Relaxed structures from a DFT study of the ligand transfer F* + AlCl(CH3)2 → Cl* + AlF(CH3)2, which hands Cl to a top Hf atom (originally bonded to 5 F and 1 O) on amorphous HfO2 with 6.7 F per nm²

They can include metastable forms and reference structures, such as a clean host or a free molecule. Learned potentials proposed many of the starting structures, and made any amorphous part.

A slab (8 F, 6 H, 28 Hf and 55 O atoms), relaxed in r2SCAN+rVV10 with the first 49 atoms held:
97
Lattice="11.0452 0 0 -0.3012 10.8186 0 0 0 30" pbc="T T F"
H 3.936 6.808 6
O 4.147 7.473 6.655
H 0.503 1.544 7.021
H 2.618 3.776 7.005
O 1.034 0.885 7.479
O 1.971 3.436 7.627
H 6.892 8.544 7.691
O 1.544 9.102 7.87
O 9.528 8.735 8.066
Hf 3.057 7.979 8.209
H 4.377 10.627 8.22
O 2.018 6.307 8.3
O 4.565 9.685 8.312
O 6.901 8.257 8.61
Hf -0.088 9.996 8.559
O 10.165 4.413 8.75
Hf 2.333 1.742 8.914
O 4.261 1.958 8.916
Hf 1.026 4.792 8.981
H 6.879 6.044 8.958
O 9.872 0.572 9.287
O 6.962 5.309 9.578
O 7.571 2.533 9.751
Hf 8.725 8.243 9.782
O 1.72 0.124 9.932
Hf 5.617 9.168 10.042
O 1.548 3.061 10.13
Hf 8.717 4.309 10.109
O 3.958 7.954 10.117
Hf 5.618 2.347 10.356
O 9.403 6.454 10.389
O 10.53 9.066 10.431
O 5.564 0.263 10.567
Hf 8.797 1.012 10.78
O 7.66 9.826 10.836
O 0.983 5.385 10.872
O 5.046 4.194 10.951
O 6.887 7.56 10.973
O 9.74 2.813 11.216
Hf 6.206 5.764 11.69
O 1.466 8.172 11.661
Hf 0.733 10.249 11.7
Hf -0.152 6.857 11.828
Hf 0.517 3.438 11.92
O 7.726 4.499 11.956
O 4.279 2.079 12.061
O 6.846 1.814 12.203
Hf 3.387 7.977 12.179
O 5.192 9.052 12.168
O 9.942 0.186 12.27
O 0.973 1.496 12.355
O 4.182 6.145 12.361
O 10.298 5.041 12.611
O 2.767 10.194 12.584
Hf 5.16 0.323 12.651
Hf 7.39 8.704 12.745
Hf 4.037 3.961 12.816
O 9.405 8.119 12.823
O 2.051 4.093 13.187
O 6.862 6.835 13.388
O 6.704 10.458 13.516
Hf 7.39 3.179 13.607
O 5.777 4.398 13.658
O 0.41 9.893 13.733
O 0.403 6.852 13.934
Hf 10.733 1.061 14.001
O 2.974 8.087 14.233
O 8.798 1.779 14.343
O -0.043 3.142 14.253
O 3.796 2.723 14.537
O 4.444 0.111 14.553
Hf 10.303 5.129 14.597
O 8.315 4.734 14.751
Hf 10.124 8.613 14.776
Hf 2.224 10.106 14.758
O 7.856 8.664 14.924
O 1.532 1.175 15.032
O 6.404 1.906 14.972
Hf 1.919 3.299 15.128
Hf 7.784 0.232 15.187
Hf 7.492 6.596 15.243
O 3.318 5.159 15.372
Hf 1.912 6.85 15.404
O 9.51 10.513 15.358
O 9.484 6.819 15.621
O 0.854 5.022 15.843
F 5.478 7.112 15.762
Hf 4.633 1.604 15.914
O 0.957 8.607 15.864
F 3.352 0.02 16.642
F 6.428 0.175 16.727
F 5.229 3.509 16.781
Hf 4.641 5.486 16.776
F 2.878 2.642 16.866
F 6.781 5.552 16.911
F 3.182 7.05 17.046
F 4.227 5.27 18.609

A slab (1 Al, 2 C, 1 Cl, 8 F, 12 H, 28 Hf and 55 O atoms), relaxed in r2SCAN+rVV10 with the first 49 atoms held:
107
Lattice="11.0452 0 0 -0.3012 10.8186 0 0 0 30" pbc="T T F"
H 3.936 6.808 6
O 4.147 7.473 6.655
H 0.503 1.544 7.021
H 2.618 3.776 7.005
O 1.034 0.885 7.479
O 1.971 3.436 7.627
H 6.892 8.544 7.691
O 1.544 9.102 7.87
O 9.528 8.735 8.066
Hf 3.057 7.979 8.209
H 4.377 10.627 8.22
O 2.018 6.307 8.3
O 4.565 9.685 8.312
O 6.901 8.257 8.61
Hf -0.088 9.996 8.559
O 10.165 4.413 8.75
Hf 2.333 1.742 8.914
O 4.261 1.958 8.916
Hf 1.026 4.792 8.981
H 6.879 6.044 8.958
O 9.872 0.572 9.287
O 6.962 5.309 9.578
O 7.571 2.533 9.751
Hf 8.725 8.243 9.782
O 1.72 0.124 9.932
Hf 5.617 9.168 10.042
O 1.548 3.061 10.13
Hf 8.717 4.309 10.109
O 3.958 7.954 10.117
Hf 5.618 2.347 10.356
O 9.403 6.454 10.389
O 10.53 9.066 10.431
O 5.564 0.263 10.567
Hf 8.797 1.012 10.78
O 7.66 9.826 10.836
O 0.983 5.385 10.872
O 5.046 4.194 10.951
O 6.887 7.56 10.973
O 9.74 2.813 11.216
Hf 6.206 5.764 11.69
O 1.466 8.172 11.661
Hf 0.733 10.249 11.7
Hf -0.152 6.857 11.828
Hf 0.517 3.438 11.92
O 7.726 4.499 11.956
O 4.279 2.079 12.061
O 6.846 1.814 12.203
Hf 3.387 7.977 12.179
O 5.192 9.052 12.168
O 9.986 0.188 12.249
O 1.017 1.503 12.361
O 4.183 6.153 12.355
O 10.279 5.031 12.603
O 2.82 10.203 12.618
Hf 5.123 0.31 12.688
Hf 7.372 8.715 12.738
Hf 4.022 3.981 12.778
O 9.401 8.125 12.781
O 2.039 4.152 13.182
O 6.876 6.839 13.377
Hf 7.406 3.182 13.593
O 5.777 4.38 13.61
O 6.634 10.444 13.552
O 0.438 9.888 13.708
O 0.376 6.844 13.909
Hf 10.783 1.072 13.994
O -0.019 3.147 14.245
O 2.934 8.085 14.221
O 8.849 1.793 14.275
O 3.791 2.853 14.528
Hf 10.263 5.123 14.587
O 4.389 0.246 14.716
Hf 10.122 8.598 14.739
Hf 2.219 10.088 14.742
O 8.275 4.741 14.779
O 7.891 8.686 14.887
O 1.581 1.164 15.074
O 6.5 1.927 15.106
Hf 1.913 3.357 15.131
Hf 7.906 0.198 15.173
Hf 7.478 6.626 15.25
O 9.593 10.516 15.319
Hf 1.851 6.858 15.397
O 3.276 5.255 15.463
O 9.472 6.818 15.598
F 5.419 7.152 15.589
O 0.805 5.036 15.838
O 0.868 8.581 15.844
Hf 4.723 1.851 15.924
F 5.265 3.784 16.672
F 2.952 9.977 16.737
F 2.854 2.734 16.848
Hf 4.586 5.701 16.846
F 6.859 10.765 16.927
F 6.744 5.811 17.007
F 3.073 7.196 17.068
H 5.617 8.52 17.474
Cl 4.789 1.106 18.367
Al 3.602 9.775 18.396
C 5.173 8.615 18.468
F 4.089 5.317 18.633
H 4.917 7.629 18.874
H 5.958 9.022 19.109
H 1.373 10.528 19.384
H 1.577 8.785 19.555
C 2.1 9.745 19.614
H 2.405 9.879 20.655

A slab (1 Al, 2 C, 1 Cl, 8 F, 12 H, 28 Hf and 55 O atoms), relaxed in r2SCAN+rVV10 with the first 49 atoms held:
107
Lattice="11.0452 0 0 -0.3012 10.8186 0 0 0 30" pbc="T T F"
H 3.936 6.808 6
O 4.147 7.473 6.655
H 0.503 1.544 7.021
H 2.618 3.776 7.005
O 1.034 0.885 7.479
O 1.971 3.436 7.627
H 6.892 8.544 7.691
O 1.544 9.102 7.87
O 9.528 8.735 8.066
Hf 3.057 7.979 8.209
H 4.377 10.627 8.22
O 2.018 6.307 8.3
O 4.565 9.685 8.312
O 6.901 8.257 8.61
Hf -0.088 9.996 8.559
O 10.165 4.413 8.75
Hf 2.333 1.742 8.914
O 4.261 1.958 8.916
Hf 1.026 4.792 8.981
H 6.879 6.044 8.958
O 9.872 0.572 9.287
O 6.962 5.309 9.578
O 7.571 2.533 9.751
Hf 8.725 8.243 9.782
O 1.72 0.124 9.932
Hf 5.617 9.168 10.042
O 1.548 3.061 10.13
Hf 8.717 4.309 10.109
O 3.958 7.954 10.117
Hf 5.618 2.347 10.356
O 9.403 6.454 10.389
O 10.53 9.066 10.431
O 5.564 0.263 10.567
Hf 8.797 1.012 10.78
O 7.66 9.826 10.836
O 0.983 5.385 10.872
O 5.046 4.194 10.951
O 6.887 7.56 10.973
O 9.74 2.813 11.216
Hf 6.206 5.764 11.69
O 1.466 8.172 11.661
Hf 0.733 10.249 11.7
Hf -0.152 6.857 11.828
Hf 0.517 3.438 11.92
O 7.726 4.499 11.956
O 4.279 2.079 12.061
O 6.846 1.814 12.203
Hf 3.387 7.977 12.179
O 5.192 9.052 12.168
O 9.952 0.177 12.261
O 0.978 1.496 12.352
O 4.186 6.153 12.359
O 10.295 5.05 12.619
O 2.78 10.205 12.586
Hf 5.149 0.319 12.66
Hf 7.395 8.704 12.732
Hf 4.041 3.957 12.825
O 9.418 8.124 12.817
O 2.05 4.086 13.169
O 6.89 6.832 13.382
O 6.706 10.451 13.499
Hf 7.39 3.17 13.615
O 5.786 4.398 13.652
O 0.424 9.902 13.733
O 0.414 6.856 13.93
Hf 10.728 1.065 13.99
O -0.052 3.148 14.233
O 2.971 8.116 14.246
O 8.808 1.781 14.316
O 3.793 2.728 14.55
O 4.456 0.142 14.575
Hf 10.306 5.121 14.6
O 8.313 4.739 14.777
Hf 10.133 8.628 14.767
Hf 2.244 10.135 14.758
O 7.882 8.669 14.91
O 1.518 1.198 15.037
O 6.443 1.88 15.04
Hf 1.914 3.274 15.096
Hf 7.806 0.199 15.172
O 3.352 5.268 15.228
Hf 7.519 6.616 15.241
Hf 1.876 6.881 15.385
O 9.534 10.518 15.356
O 9.508 6.825 15.616
F 5.435 7.139 15.625
O 0.884 5.022 15.825
O 0.952 8.619 15.876
Hf 4.671 1.626 15.979
F 5.31 3.708 16.463
F 3.294 0.035 16.622
Hf 4.612 5.558 16.63
F 6.212 10.751 16.663
F 2.888 2.797 16.857
F 6.749 5.756 16.977
F 3.137 6.938 17.141
F 4.17 4.866 18.505
Cl 5.116 1.74 18.588
H 1.513 3.786 19.214
H 1.856 2.071 19.378
Al 4.002 3.432 19.663
C 2.099 3.056 19.782
H 1.741 3.089 20.814
H 6.181 4.182 20.791
C 5.174 3.923 21.132
H 4.788 4.781 21.689
H 5.284 3.104 21.848

A slab (1 Al, 2 C, 1 Cl, 8 F, 12 H, 28 Hf and 55 O atoms), relaxed in r2SCAN+rVV10 with the first 49 atoms held:
107
Lattice="11.0452 0 0 -0.3012 10.8186 0 0 0 30" pbc="T T F"
H 3.936 6.808 6
O 4.147 7.473 6.655
H 0.503 1.544 7.021
H 2.618 3.776 7.005
O 1.034 0.885 7.479
O 1.971 3.436 7.627
H 6.892 8.544 7.691
O 1.544 9.102 7.87
O 9.528 8.735 8.066
Hf 3.057 7.979 8.209
H 4.377 10.627 8.22
O 2.018 6.307 8.3
O 4.565 9.685 8.312
O 6.901 8.257 8.61
Hf -0.088 9.996 8.559
O 10.165 4.413 8.75
Hf 2.333 1.742 8.914
O 4.261 1.958 8.916
Hf 1.026 4.792 8.981
H 6.879 6.044 8.958
O 9.872 0.572 9.287
O 6.962 5.309 9.578
O 7.571 2.533 9.751
Hf 8.725 8.243 9.782
O 1.72 0.124 9.932
Hf 5.617 9.168 10.042
O 1.548 3.061 10.13
Hf 8.717 4.309 10.109
O 3.958 7.954 10.117
Hf 5.618 2.347 10.356
O 9.403 6.454 10.389
O 10.53 9.066 10.431
O 5.564 0.263 10.567
Hf 8.797 1.012 10.78
O 7.66 9.826 10.836
O 0.983 5.385 10.872
O 5.046 4.194 10.951
O 6.887 7.56 10.973
O 9.74 2.813 11.216
Hf 6.206 5.764 11.69
O 1.466 8.172 11.661
Hf 0.733 10.249 11.7
Hf -0.152 6.857 11.828
Hf 0.517 3.438 11.92
O 7.726 4.499 11.956
O 4.279 2.079 12.061
O 6.846 1.814 12.203
Hf 3.387 7.977 12.179
O 5.192 9.052 12.168
O 9.951 0.177 12.262
O 0.978 1.496 12.352
O 4.186 6.153 12.36
O 10.296 5.05 12.619
O 2.781 10.205 12.586
Hf 5.148 0.318 12.66
Hf 7.395 8.704 12.731
Hf 4.04 3.957 12.824
O 9.419 8.124 12.816
O 2.05 4.086 13.169
O 6.889 6.832 13.382
O 6.705 10.45 13.499
Hf 7.39 3.169 13.616
O 5.785 4.397 13.653
O 0.425 9.902 13.733
O 0.414 6.856 13.93
Hf 10.728 1.065 13.989
O -0.052 3.148 14.234
O 2.972 8.116 14.246
O 8.808 1.782 14.316
O 4.456 0.144 14.575
O 3.793 2.73 14.551
Hf 10.306 5.121 14.6
O 8.313 4.739 14.776
Hf 10.134 8.628 14.766
Hf 2.244 10.135 14.759
O 7.885 8.669 14.909
O 1.518 1.198 15.037
O 6.443 1.879 15.045
Hf 1.913 3.275 15.096
Hf 7.807 0.197 15.172
O 3.352 5.27 15.227
Hf 7.52 6.617 15.241
Hf 1.876 6.881 15.385
O 9.536 10.518 15.355
O 9.509 6.825 15.616
F 5.437 7.143 15.627
O 0.884 5.022 15.825
O 0.953 8.62 15.876
Hf 4.668 1.629 15.979
F 5.305 3.71 16.466
F 3.295 0.037 16.622
Hf 4.613 5.563 16.627
F 6.223 10.735 16.663
F 2.881 2.798 16.861
F 6.751 5.754 16.974
F 3.137 6.939 17.141
F 4.189 4.878 18.51
Cl 5.143 1.728 18.582
H 1.805 2.804 19.235
Al 4.219 3.486 19.724
C 2.362 3.102 20.126
H 6.537 4.278 20.478
H 1.856 3.968 20.562
H 2.274 2.286 20.848
C 5.595 4.038 20.979
H 5.295 4.923 21.548
H 5.816 3.253 21.707

A slab (1 Cl, 7 F, 6 H, 28 Hf and 55 O atoms), relaxed in r2SCAN+rVV10 with the first 49 atoms held:
97
Lattice="11.0452 0 0 -0.3012 10.8186 0 0 0 30" pbc="T T F"
H 3.936 6.808 6
O 4.147 7.473 6.655
H 0.503 1.544 7.021
H 2.618 3.776 7.005
O 1.034 0.885 7.479
O 1.971 3.436 7.627
H 6.892 8.544 7.691
O 1.544 9.102 7.87
O 9.528 8.735 8.066
Hf 3.057 7.979 8.209
H 4.377 10.627 8.22
O 2.018 6.307 8.3
O 4.565 9.685 8.312
O 6.901 8.257 8.61
Hf -0.088 9.996 8.559
O 10.165 4.413 8.75
Hf 2.333 1.742 8.914
O 4.261 1.958 8.916
Hf 1.026 4.792 8.981
H 6.879 6.044 8.958
O 9.872 0.572 9.287
O 6.962 5.309 9.578
O 7.571 2.533 9.751
Hf 8.725 8.243 9.782
O 1.72 0.124 9.932
Hf 5.617 9.168 10.042
O 1.548 3.061 10.13
Hf 8.717 4.309 10.109
O 3.958 7.954 10.117
Hf 5.618 2.347 10.356
O 9.403 6.454 10.389
O 10.53 9.066 10.431
O 5.564 0.263 10.567
Hf 8.797 1.012 10.78
O 7.66 9.826 10.836
O 0.983 5.385 10.872
O 5.046 4.194 10.951
O 6.887 7.56 10.973
O 9.74 2.813 11.216
Hf 6.206 5.764 11.69
O 1.466 8.172 11.661
Hf 0.733 10.249 11.7
Hf -0.152 6.857 11.828
Hf 0.517 3.438 11.92
O 7.726 4.499 11.956
O 4.279 2.079 12.061
O 6.846 1.814 12.203
Hf 3.387 7.977 12.179
O 5.192 9.052 12.168
O 9.944 0.187 12.269
O 0.975 1.497 12.355
O 4.18 6.145 12.36
O 10.298 5.041 12.612
O 2.767 10.194 12.584
Hf 5.16 0.323 12.651
Hf 7.388 8.704 12.745
Hf 4.036 3.96 12.812
O 9.403 8.12 12.822
O 2.05 4.1 13.194
O 6.859 6.836 13.389
O 6.703 10.459 13.518
Hf 7.389 3.18 13.608
O 5.776 4.398 13.651
O 0.409 9.894 13.733
O 0.402 6.855 13.934
Hf 10.732 1.061 14
O 2.973 8.087 14.233
O 8.797 1.778 14.341
O -0.043 3.142 14.254
O 3.794 2.728 14.537
O 4.442 0.119 14.55
Hf 10.303 5.13 14.597
O 8.314 4.734 14.751
Hf 10.121 8.612 14.775
Hf 2.223 10.108 14.757
O 7.854 8.663 14.925
O 1.531 1.175 15.032
O 6.404 1.91 14.976
Hf 1.918 3.296 15.132
Hf 7.782 0.232 15.188
Hf 7.488 6.593 15.245
O 3.326 5.166 15.405
Hf 1.91 6.856 15.406
O 9.508 10.513 15.357
O 9.482 6.818 15.62
O 0.857 5.024 15.839
F 5.47 7.107 15.764
Hf 4.632 1.608 15.915
O 0.954 8.608 15.864
F 3.353 0.017 16.639
F 6.425 0.173 16.724
F 5.221 3.531 16.763
Hf 4.635 5.503 16.803
F 2.879 2.63 16.864
F 6.775 5.555 16.911
F 3.188 7.082 17.038
Cl 4.168 5.235 19.089

A molecule (1 Al, 2 C, 1 F and 6 H atoms), relaxed in r2SCAN+rVV10:
10
pbc="F F F"
F 0.855 1.724 -1.207
Al 0.234 0.459 -0.335
C -1.643 0.069 -0.616
H -1.885 0.026 -1.681
H -1.959 -0.871 -0.16
H -2.268 0.862 -0.195
C 1.465 -0.438 0.862
H 2.383 -0.726 0.341
H 1.774 0.231 1.671
H 1.044 -1.334 1.321
